Relaxed crystal structures

CsNaCdSe2 (I-4m2), relaxed in r2SCAN+rVV10:
{"group": "I-4m2", "cell": {"a": 4.527, "c": 14.643}, "sites": [["Cs", "2a", 0, 0, 0], ["Na", "2c", 0, 0.5, 0.25], ["Cd", "2d", 0, 0.5, 0.75], ["Se", "4e", 0, 0, 0.3569]]}

NaLiAs2Se4 (Pc), relaxed in r2SCAN+rVV10:
{"group": "Pc", "cell": {"a": 12.61, "b": 5.751, "c": 5.71, "beta": 112.83}, "sites": [["As", "2a", 0, 0.2133, 0], ["Se", "2a", 0.9554, 0.2035, 0.3869], ["Se", "2a", 0.1998, 0.233, 0.1549], ["Na", "2a", 0.2178, 0.2664, 0.6703], ["As", "2a", 0.5119, 0.712, 0.0051], ["Se", "2a", 0.476, 0.7064, 0.4054], ["Se", "2a", 0.7108, 0.7377, 0.1484], ["Li", "2a", 0.719, 0.7753, 0.6683]]}

NaAsSe2 (Pm), relaxed in r2SCAN+rVV10:
{"group": "Pm", "cell": {"a": 4.321, "b": 3.835, "c": 6.011, "beta": 96.19}, "sites": [["As", "1a", 0, 0, 0], ["Se", "1b", 0.6187, 0.5, 0.9153], ["Se", "1a", 0.0829, 0, 0.3873], ["Na", "1b", 0.5876, 0.5, 0.4189]]}

Na2SbAsSe4 (P-1), relaxed in r2SCAN+rVV10:
{"group": "P-1", "cell": {"a": 6.045, "b": 11.94, "c": 5.901, "alpha": 89.88, "beta": 90.32, "gamma": 91.2}, "sites": [["As", "2i", 0.068, 0.8573, 0.754], ["Sb", "2i", 0.0486, 0.6409, 0.2429], ["Se", "2i", 1.0058, 0.8583, 0.1717], ["Se", "2i", 0.9914, 0.654, 0.6917], ["Se", "2i", 0.4503, 0.8744, 0.7342], ["Se", "2i", 0.461, 0.6247, 0.234], ["Na", "2i", 0.5085, 0.8755, 0.2348], ["Na", "2i", 0.4959, 0.6249, 0.7354]]}
